Relaxed structures: I4/m XeIF7(110) on I4/mmm Ca2ZnN2(001)

1 cell of XeIF7(110) on 4 of Ca2ZnN2(001), with [1-1-1] along [010]; the film is strained by −3.9% and −4.3% in the plane and +4.8% along its normal. The learned potential PET-MAD placed the film on the substrate, for up to three pairs of terminations. DFT then relaxed up to 6 Å on each side of the interface, with the rest of the substrate held and the rest of the film rigid, and the same atoms of each slab alone.

The interface (32 Ca, 56 F, 8 I, 32 N, 8 Xe and 16 Zn atoms), relaxed in r2SCAN+rVV10:
152
Lattice="7.1265 0 0 0 7.1265 0 0 0 64" pbc="T T F"
Ca 0.001 0.002 7.085
Ca 3.565 0.002 7.085
Ca 0.001 3.565 7.085
Ca 3.565 3.565 7.085
N 1.78 1.784 7.327
N 5.343 1.784 7.327
N 1.78 5.347 7.327
N 5.343 5.347 7.327
Zn 1.783 1.784 9.154
Zn 5.346 1.784 9.154
Zn 1.783 5.347 9.154
Zn 5.346 5.347 9.154
N 1.784 1.78 10.973
N 5.347 1.78 10.973
N 1.784 5.343 10.973
N 5.347 5.343 10.973
Ca 0 3.562 11.176
Ca 3.564 3.562 11.176
Ca 0 7.126 11.176
Ca 3.564 7.126 11.176
Ca 1.782 1.782 13.343
Ca 5.345 1.782 13.343
Ca 1.782 5.345 13.343
Ca 5.345 5.345 13.343
N 0 0 13.555
N 3.563 0 13.555
N 0 3.563 13.555
N 3.563 3.563 13.555
Zn 0 0 15.382
Zn 3.563 0 15.382
Zn 0 3.563 15.382
Zn 3.563 3.563 15.382
N 0 0 17.208
N 3.563 0 17.208
N 0 3.563 17.208
N 3.563 3.563 17.208
Ca 1.782 1.782 17.421
Ca 5.345 1.782 17.421
Ca 1.782 5.345 17.421
Ca 5.345 5.345 17.421
Ca 0 0 19.608
Ca 3.563 0 19.608
Ca 0 3.563 19.608
Ca 3.563 3.563 19.608
N 1.782 1.782 19.82
N 5.345 1.782 19.82
N 1.782 5.345 19.82
N 5.345 5.345 19.82
Zn 1.782 1.782 21.646
Zn 5.345 1.782 21.646
Zn 1.782 5.345 21.646
Zn 5.345 5.345 21.646
N 1.782 1.782 23.473
N 5.345 1.782 23.473
N 1.782 5.345 23.473
N 5.345 5.345 23.473
Ca 0 0 23.685
Ca 3.563 0 23.685
Ca 0 3.563 23.685
Ca 3.563 3.563 23.685
Ca 1.776 1.791 25.898
Ca 5.345 1.794 25.893
Ca 5.343 5.346 25.893
Ca 1.776 5.352 25.896
N -0.001 0.005 26.035
N 3.563 0.004 26.028
N 3.558 3.567 26.031
N 7.125 3.571 26.145
Zn 3.558 0.024 27.848
Zn 7.071 0.008 27.86
Zn 3.553 3.583 27.857
Zn 7.123 3.584 27.998
N 6.974 0.01 29.634
N 3.548 0.056 29.624
N 3.555 3.592 29.634
N 7.104 3.587 29.812
Ca 5.284 1.787 30.245
Ca 1.842 1.803 30.328
Ca 5.214 5.398 30.279
Ca 1.765 5.517 30.351
F 1.611 0.126 31.856
F 3.647 1.891 31.976
F 3.513 5.343 31.952
F 5.388 7.069 32.206
I 3.632 0.077 33.153
Xe 0.009 3.85 33.78
F 4.573 1.242 34.252
F 2.126 0.445 34.45
F 4.221 5.916 34.366
Xe 1.27 0.419 36.671
F 5.017 0.035 37.108
F 1.437 3.388 37.104
F 6.364 2.299 37.501
F 6.933 5.28 37.624
F 3.72 2.18 37.826
F 0.694 0.394 38.478
F 2.094 5.016 38.653
F 3.261 0.016 38.785
I 4.854 0.983 38.777
I 0.597 3.926 38.757
F 1.798 2.72 39.641
F 5.165 3.868 39.605
F 5.407 6.478 39.667
F 0.511 4.967 40.41
F 4.097 1.513 40.456
F 6.702 1.905 40.673
Xe 1.005 0.744 41.505
Xe 4.566 4.282 41.511
F 2.425 6.709 42.349
F 5.001 7.012 42.584
F 1.493 3.553 42.65
F 3.741 2.075 43.396
F 3.963 4.698 43.419
F 0.159 5.772 43.396
I 4.267 0.459 44.251
F 5.919 1.316 44.281
F 6.772 3.633 44.273
I 1.287 4.515 44.291
F 1.602 0.304 45.099
F 5.362 6.284 45.136
F 1.844 2.915 45.161
F 4.074 1.404 45.904
F 0.534 5.076 45.95
F 3.139 5.468 46.168
Xe 1.002 0.718 47.006
Xe 4.568 4.308 47
F 5.989 3.145 47.844
F 1.438 3.449 48.078
F 5.056 7.116 48.144
F 0.4 1.134 48.913
F 3.722 2.208 48.89
F 0.178 5.638 48.89
I 4.843 0.958 49.799
I 0.723 3.999 49.754
F 2.324 4.93 49.794
F 3.26 7.122 49.758
F 5.185 3.807 50.634
F 1.859 2.755 50.663
F 5.484 6.524 50.702
F 4.074 1.414 51.506
F 0.523 4.856 51.468
F 6.743 1.808 51.692
Xe 0.981 0.542 52.515
Xe 4.62 4.21 52.559
F 2.317 6.424 53.373
F 1.525 3.33 53.743
F 7.035 5.381 54.442
F 4.065 4.573 54.452
I 1.389 4.469 55.295
F 0.02 3.29 55.711
F 2.411 3.207 56.283
F 0.881 5.28 56.947

The strained slab of I4/m XeIF7(110) alone (56 F, 8 I and 8 Xe atoms), relaxed in r2SCAN+rVV10:
72
Lattice="7.1265 0 0 0 7.1265 0 0 0 38.4" pbc="T T F"
F 4.848 6.687 6.42
F 3.325 1.636 7.06
F 5.665 1.492 7.707
I 4.274 0.339 8.048
F 5.7 6.526 8.927
F 1.565 0.316 8.976
F 4.131 1.461 9.598
F 3.326 5.606 10.11
Xe 1.018 0.722 10.854
Xe 4.632 4.344 10.955
F 5.98 3.075 11.796
F 5.087 0.057 12.02
F 1.54 3.531 11.976
F 0.459 1.145 12.773
F 3.725 2.136 12.787
F 0.19 5.566 12.787
I 4.888 0.939 13.699
I 0.78 3.987 13.669
F 2.375 4.903 13.728
F 3.32 7.101 13.691
F 5.234 3.846 14.515
F 1.867 2.699 14.551
F 5.476 6.457 14.576
F 0.58 4.946 15.319
F 4.166 1.491 15.366
F 6.772 1.884 15.583
Xe 1.074 0.723 16.415
Xe 4.635 4.26 16.421
F 2.494 6.687 17.259
F 5.07 6.991 17.494
F 1.562 3.532 17.56
F 3.81 2.054 18.306
F 4.032 4.676 18.328
F 0.228 5.75 18.306
I 4.337 0.437 19.161
F 5.988 1.295 19.191
F 6.841 3.612 19.182
I 1.356 4.493 19.201
F 1.671 0.283 20.009
F 5.431 6.262 20.045
F 1.913 2.893 20.071
F 4.144 1.383 20.814
F 0.603 5.055 20.86
F 3.208 5.447 21.077
Xe 1.072 0.697 21.915
Xe 4.638 4.286 21.909
F 6.058 3.124 22.753
F 1.507 3.427 22.988
F 5.125 7.095 23.054
F 0.469 1.113 23.823
F 3.792 2.187 23.8
F 0.247 5.617 23.8
I 4.912 0.937 24.709
I 0.792 3.978 24.664
F 2.393 4.909 24.703
F 3.329 7.101 24.668
F 5.254 3.786 25.544
F 1.928 2.734 25.573
F 5.553 6.502 25.612
F 4.143 1.393 26.416
F 0.592 4.834 26.377
F 6.812 1.787 26.602
Xe 1.05 0.521 27.425
Xe 4.689 4.189 27.469
F 2.386 6.403 28.283
F 1.594 3.308 28.652
F 4.134 4.552 29.362
F 7.104 5.36 29.352
I 1.458 4.448 30.205
F 0.089 3.269 30.62
F 2.48 3.186 31.193
F 0.95 5.259 31.856
